Relaxed structures from a DFT study of an O vacancy near the interface of amorphous SiO2 on amorphous InGaZnO4 (model 2)

They can include metastable forms and reference structures, such as a clean host or a free molecule. Learned potentials proposed many of the starting structures, and made any amorphous part.

A reaction's end (Ga20HIn20O149Si35Zn20, charge +1), relaxed in HSE06:
245
Lattice="11 0 0 0 11 0 0 0 26.7144" pbc="T T T"
In 8.338 5.673 0.035
O 6.953 1.389 0.129
In 0.003 9.033 0.073
O 3.538 9.064 0.122
Zn 9.013 1.137 0.198
O 7.231 3.88 0.522
Zn 10.71 3.501 0.61
O 6.726 6.856 0.735
Zn 5.87 0.078 0.912
O 6.818 9.421 0.916
O 9.75 10.547 0.984
Ga 2.551 10.529 1.094
Zn 2.692 7.578 1.222
O 9.8 7.857 1.359
Zn 2.342 2.587 1.715
O 3.987 6.276 1.732
O 4.234 0.017 1.799
O 9.506 2.388 1.754
O 1.477 9.177 1.811
O 0.98 4.083 2.026
O 1.634 0.866 2.142
O 9.05 5.328 2.056
Zn 10.737 6.512 2.311
In 8.521 9.227 2.26
Zn 10.557 0.748 2.418
In 7.907 3.43 2.583
In 5.758 6.663 2.597
O 3.487 3.349 3.006
O 1.502 6.832 2.96
In 2.871 5.28 3.211
O 6.605 2.038 3.394
O 7.476 7.649 3.464
Ga 4.553 10.272 3.481
O 8.927 10.813 3.535
Ga 1.622 8.591 3.631
O 6.77 5.083 3.657
In 0.093 3.612 3.825
Ga 8.509 5.989 3.798
O 3.516 8.775 3.756
O 6.345 10.198 3.795
Zn 4.807 2.417 4.023
Zn 1.908 0.799 4.211
O 0.17 1.639 4.245
Ga 7.366 0.671 4.395
O 9.163 4.041 4.374
O 4.457 6.279 4.445
O 10.079 6.697 4.422
O 3.841 0.642 4.494
O 0.911 9.999 4.625
Zn 10.088 0.1 5.14
O 1.54 4.649 5.11
Zn 6.879 8.693 5.128
Ga 5.757 5.166 5.338
Ga 3.704 7.734 5.465
O 8.606 1.324 5.648
O 4.582 3.675 5.617
O 1.765 7.782 5.577
O 5.014 9.025 5.995
Ga 2.781 3.636 6.149
In 0.256 6.326 6.105
O 8.306 9.557 6.136
O 6.65 6.744 6.187
O 6.139 0.984 6.257
O 2.393 1.823 6.34
In 9.011 3.224 6.375
O 7.069 4.247 6.411
In 4.277 0.104 6.511
Ga 1.094 9.473 6.478
O 10.986 10.963 6.925
O 9.577 5.276 7.083
O 3.912 6.705 7.055
Zn 6.13 2.721 7.236
Zn 7.809 0.381 7.268
Ga 7.778 5.803 7.332
O 2.683 9.918 7.28
Ga 0.887 1.474 7.405
O 10.846 2.977 7.397
Zn 5.523 7.741 7.494
O 10.892 8.356 7.545
Ga 9.074 8.86 7.603
O 2.766 4.137 7.91
O 8.021 2.28 8.137
O 1.008 6.102 8.245
Ga 2.916 5.967 8.376
O 8.371 7.355 8.382
O 4.412 0.635 8.6
Zn 10.928 4.495 8.578
O 8.318 10.12 8.799
Zn 3.29 2.501 8.854
O 5.38 3.13 8.972
O 1.625 1.413 9.102
O 7.176 5.304 9.075
O 5.391 8.71 9.076
In 3.553 9.723 9.161
Ga 0.604 7.781 9.309
O 2.507 7.794 9.579
Ga 8.571 2.723 9.806
O 4.121 5.792 9.821
Ga 5.626 4.706 9.887
Ga 8.691 6.189 9.872
Zn 9.724 10.666 10.044
O 9.939 1.561 10.191
O 9.468 4.407 10.164
In 5.321 1.432 10.348
In 6.97 9.051 10.296
O 0.24 9.456 10.257
Ga 0.682 1.984 10.537
O 10.385 6.942 10.506
O 3.693 2.636 10.829
O 1.05 3.782 10.894
O 7.322 2.188 11.102
Ga 3.658 7.093 11.147
O 3.409 10.522 11.053
O 7.856 7.238 11.163
O 6.008 10.701 11.284
O 8.595 9.86 11.551
Ga 2.758 3.893 11.67
O 5.935 4.809 11.71
In 1.529 10.08 11.738
Zn 10.61 4.674 11.888
O 5.255 7.895 11.908
O 0.884 1.07 12.111
In 9.617 8.155 12.149
O 2.975 5.662 12.254
O 2.639 8.224 12.29
In 7.484 0.45 12.513
Zn 6.912 3.448 12.649
In 6.686 6.466 12.744
In 4.344 9.663 12.749
H 0.029 6.097 12.852
Zn 1.444 6.967 13.176
O 2.627 3.384 13.437
O 0.26 8.877 13.353
O 6.143 1.937 13.524
O 8.121 4.753 13.501
O 10.377 3.518 13.595
O 8.943 0.73 13.834
O 8.323 7.516 13.778
O 2.375 10.411 13.771
In 0.963 2.104 13.869
O 5.616 10.548 14.11
In 3.476 5.043 14.272
O 5.292 6.154 14.369
Si 1.091 9.774 14.487
Si 9.181 4.1 14.566
Si 5.592 1.037 14.762
O 0.125 0.002 14.941
O 2.163 6.477 15.056
Si 9.489 10.981 15.117
O 4.123 1.505 15.249
Si 8.211 8.071 15.305
O 8.921 9.497 15.288
O 8.326 3.022 15.412
O 6.623 8.081 15.646
O 4.042 8.184 15.559
O 1.619 2.441 15.72
O 9.853 5.041 15.723
Si 5.312 7.181 15.654
O 1.445 8.878 15.767
O 6.593 1.171 16.039
Si 2.541 7.734 16.039
Si 3.138 2.398 16.148
O 3.86 3.966 16.158
O 9.179 0.775 16.475
Si 7.991 1.861 16.482
O 8.877 7.242 16.495
O 5.115 6.188 16.911
Si 9.395 5.834 17.073
Si 4.657 4.725 17.421
O 2.603 7.481 17.61
O 3.154 1.943 17.676
O 5.924 3.866 17.832
O 8.222 5.064 17.868
O 7.993 2.428 17.986
O 10.549 6.149 18.152
O 0.755 0.772 18.414
Si 7.401 3.829 18.502
O 3.656 4.837 18.649
Si 2.02 1.755 18.805
Si 2.597 7.903 19.177
O 1.412 3.172 19.273
O 9.875 9.768 19.252
O 3.005 9.441 19.418
Si 10.869 0.033 19.569
Si 10.867 6.538 19.704
O 1.142 7.517 19.726
O 2.904 1.056 19.968
O 3.657 7.037 20.011
O 7.364 3.866 20.104
Si 3.809 5.449 20.152
O 9.95 1.121 20.357
O 9.712 7.422 20.427
O 0.144 5.144 20.494
Si 2.578 10.572 20.509
Si 9.309 8.982 20.6
O 0.982 10.473 20.614
Si 1.271 3.987 20.664
O 5.267 5.236 20.727
O 2.667 4.734 21.026
O 7.722 9.038 20.963
Si 6.505 4.441 21.357
Si 9.416 0.578 21.796
O 0.995 2.875 21.797
O 9.844 9.969 21.828
O 7.798 0.523 21.9
O 3.224 10.424 21.95
O 5.889 3.245 22.242
O 7.376 5.466 22.209
Si 7.274 9.997 22.225
O 5.685 9.865 22.31
O 10.056 1.509 22.942
Si 4.425 10.59 22.992
Si 0.469 2.267 23.187
O 4.864 1.099 23.332
O 9.627 4.978 23.401
O 8.825 7.385 23.366
Si 8.266 5.864 23.493
Si 5.308 2.617 23.591
O 7.87 9.711 23.713
O 1.393 1.222 24.03
O 3.96 3.353 24.167
O 0.473 3.478 24.238
O 0.941 6.002 24.295
Si 8.886 8.637 24.389
O 3.933 9.905 24.358
Si 10.778 4.893 24.502
O 6.451 2.777 24.74
O 3.22 7.354 24.792
O 7.525 5.602 24.872
O 10.318 9.139 24.858
Si 2.069 6.376 25.39
Si 4.018 8.653 25.358
O 5.594 8.294 25.466
Si 1.212 1.277 25.653
Si 3.47 3.522 25.694
O 8.177 8.135 25.791
O 2.786 4.968 25.9
O 10.214 4.904 26.044
O 10.791 1.829 26.19
O 2.375 2.383 26.248
O 1.546 10.822 26.262
Si 6.35 2.848 26.357
Si 6.759 8.202 26.547
O 1.328 7.141 26.603
O 4.755 3.154 26.653

A reaction's end (Ga20HIn20O149Si35Zn20, charge +1), relaxed in HSE06:
245
Lattice="11 0 0 0 11 0 0 0 26.7144" pbc="T T T"
In 8.344 5.683 0.022
In 0.008 9.032 0.043
O 6.943 1.395 0.113
O 3.546 9.059 0.117
Zn 8.998 1.128 0.17
O 7.216 3.892 0.508
Zn 10.695 3.492 0.594
O 6.737 6.87 0.722
Zn 5.862 0.081 0.898
O 6.82 9.431 0.901
O 9.746 10.539 0.954
Ga 2.554 10.526 1.072
Zn 2.699 7.574 1.211
O 9.807 7.84 1.317
O 9.486 2.374 1.724
Zn 2.328 2.599 1.69
O 4 6.271 1.71
O 4.228 0.027 1.787
O 1.475 9.181 1.793
O 0.962 4.09 2.007
O 9.049 5.324 2.027
O 1.622 0.87 2.1
In 8.537 9.212 2.23
Zn 10.761 6.499 2.264
Zn 10.552 0.749 2.38
In 7.899 3.436 2.553
In 5.765 6.677 2.578
O 1.523 6.832 2.935
O 3.479 3.345 2.984
In 2.891 5.282 3.199
O 6.598 2.036 3.358
O 7.486 7.659 3.446
Ga 4.549 10.288 3.473
O 8.946 10.796 3.513
O 6.771 5.093 3.639
Ga 1.635 8.594 3.607
O 3.528 8.782 3.728
In 0.099 3.631 3.82
Ga 8.516 5.994 3.762
O 6.341 10.202 3.779
Zn 4.804 2.421 4.006
Zn 1.906 0.798 4.14
O 0.182 1.654 4.213
Ga 7.382 0.664 4.327
O 9.154 4.041 4.33
O 10.105 6.698 4.345
O 4.464 6.297 4.424
O 3.821 0.655 4.477
O 0.917 10.018 4.588
Zn 10.103 0.157 5.12
O 1.561 4.656 5.088
Zn 6.863 8.703 5.115
Ga 5.753 5.179 5.317
O 1.782 7.81 5.541
Ga 3.716 7.752 5.45
O 8.573 1.319 5.603
O 4.576 3.691 5.583
In 0.276 6.35 6.029
O 5 9.049 5.993
Ga 2.79 3.642 6.149
O 6.654 6.774 6.151
O 8.258 9.568 6.167
O 6.092 1.002 6.276
In 8.969 3.226 6.32
O 2.432 1.828 6.398
O 7.049 4.259 6.405
Ga 1.103 9.529 6.432
In 4.223 0.156 6.519
O 0.004 0.015 6.898
O 9.551 5.325 6.955
O 3.933 6.71 7.035
Zn 7.768 0.362 7.24
Zn 6.117 2.726 7.243
O 10.845 3.025 7.258
Ga 7.767 5.831 7.293
O 2.671 9.922 7.299
Ga 0.879 1.528 7.422
Zn 5.531 7.755 7.485
O 10.888 8.399 7.46
Ga 9.061 8.865 7.61
O 2.79 4.153 7.904
O 8.015 2.246 8.086
O 1.021 6.139 8.159
Zn 10.838 4.558 8.429
Ga 2.929 5.976 8.353
O 8.411 7.341 8.407
O 4.374 0.633 8.635
O 8.343 10.108 8.831
Zn 3.276 2.523 8.892
O 5.375 3.097 8.989
O 7.025 5.404 9.011
O 1.538 1.594 9.149
Ga 0.708 7.902 9.14
O 5.452 8.702 9.086
In 3.605 9.704 9.167
O 2.558 7.795 9.532
Ga 8.56 2.708 9.753
O 4.083 5.772 9.835
Ga 8.587 6.09 9.842
O 9.421 4.407 9.875
Ga 5.576 4.68 9.893
O 0.367 9.519 10.122
Zn 9.774 10.63 10.06
O 9.896 1.546 10.236
O 10.474 6.968 10.332
In 7.035 8.997 10.324
In 5.305 1.394 10.38
Ga 0.593 2.101 10.623
H 10.99 6.253 10.73
O 3.708 2.651 10.871
O 7.325 2.174 11.079
O 0.985 3.855 11.133
O 3.45 10.523 11.066
Ga 3.679 7.068 11.173
O 7.964 7.137 11.231
O 6.073 10.665 11.29
O 8.682 9.747 11.591
Ga 2.765 3.878 11.74
O 5.984 4.78 11.698
In 1.541 10.108 11.728
O 5.295 7.867 11.899
O 0.869 1.082 12.133
O 3.077 5.641 12.296
O 2.643 8.218 12.281
In 9.613 8.015 12.366
In 7.572 0.438 12.462
Zn 0.031 4.898 12.591
Zn 6.929 3.404 12.654
In 6.673 6.415 12.788
In 4.36 9.636 12.752
Zn 1.34 6.999 13.144
O 0.277 8.976 13.346
O 6.19 1.863 13.515
O 2.574 3.422 13.517
O 8.089 4.694 13.587
O 10.393 3.483 13.796
O 2.384 10.459 13.784
O 8.932 0.705 13.88
In 0.99 2.032 13.94
O 8.224 7.475 13.9
O 5.572 10.497 14.15
In 3.445 5.094 14.328
O 5.285 6.2 14.422
Si 1.107 9.824 14.508
Si 9.133 4.07 14.679
Si 5.601 0.994 14.762
O 0.126 0.035 14.988
O 2.116 6.516 15.073
O 4.153 1.542 15.242
Si 9.487 10.96 15.162
O 8.969 9.451 15.315
Si 8.156 8.078 15.414
O 8.291 2.994 15.523
O 4.007 8.204 15.604
Si 5.29 7.222 15.713
O 1.645 2.406 15.783
O 9.79 5.068 15.791
O 6.577 8.16 15.758
O 1.429 8.919 15.789
O 6.58 1.102 16.059
Si 2.503 7.756 16.065
Si 3.173 2.404 16.174
O 3.865 3.987 16.183
O 9.154 0.726 16.529
Si 7.953 1.8 16.551
O 8.787 7.242 16.616
O 5.108 6.211 16.959
Si 9.36 5.838 17.156
Si 4.658 4.74 17.45
O 2.554 7.49 17.634
O 3.208 1.952 17.706
O 5.921 3.873 17.854
O 8.242 5.011 17.963
O 7.93 2.357 18.057
O 10.545 6.173 18.19
O 0.778 0.79 18.422
Si 7.382 3.784 18.552
O 3.65 4.847 18.672
Si 2.047 1.771 18.814
Si 2.583 7.918 19.199
O 1.434 3.19 19.275
O 9.89 9.78 19.251
O 2.992 9.457 19.424
Si 10.877 0.053 19.568
Si 10.867 6.552 19.742
O 1.141 7.531 19.778
O 2.913 1.071 19.991
O 3.657 7.058 20.02
O 7.338 3.819 20.15
Si 3.808 5.469 20.169
O 9.945 1.139 20.345
O 0.145 5.15 20.516
O 9.707 7.439 20.453
Si 2.574 10.587 20.52
Si 9.309 9.003 20.598
O 0.979 10.5 20.628
Si 1.281 3.998 20.67
O 5.272 5.263 20.73
O 7.719 9.065 20.947
O 2.669 4.754 21.047
Si 6.485 4.444 21.376
Si 9.408 0.601 21.785
O 1.004 2.873 21.79
O 9.836 9.993 21.826
O 7.789 0.546 21.889
O 3.215 10.42 21.96
O 7.368 5.466 22.216
Si 7.269 10.018 22.211
O 5.841 3.26 22.251
O 5.682 9.879 22.301
O 10.047 1.53 22.932
Si 4.42 10.591 22.994
Si 0.469 2.272 23.179
O 4.851 1.1 23.343
O 8.817 7.398 23.35
O 9.629 4.991 23.393
Si 8.267 5.876 23.487
Si 5.281 2.62 23.598
O 7.868 9.729 23.699
O 1.387 1.222 24.017
O 3.931 3.352 24.169
O 0.475 3.484 24.228
O 0.944 6.007 24.283
Si 8.886 8.653 24.369
O 3.932 9.902 24.357
Si 10.781 4.898 24.491
O 6.432 2.792 24.734
O 3.227 7.347 24.788
O 10.322 9.149 24.829
O 7.528 5.617 24.868
Si 2.069 6.377 25.382
Si 4.023 8.647 25.352
O 5.599 8.294 25.451
Si 1.203 1.27 25.639
Si 3.452 3.522 25.696
O 8.182 8.157 25.774
O 2.773 4.968 25.905
O 10.218 4.906 26.032
O 10.78 1.819 26.17
O 2.359 2.38 26.243
O 1.546 10.814 26.24
Si 6.336 2.855 26.351
Si 6.765 8.213 26.531
O 1.329 7.148 26.591
O 4.739 3.152 26.652
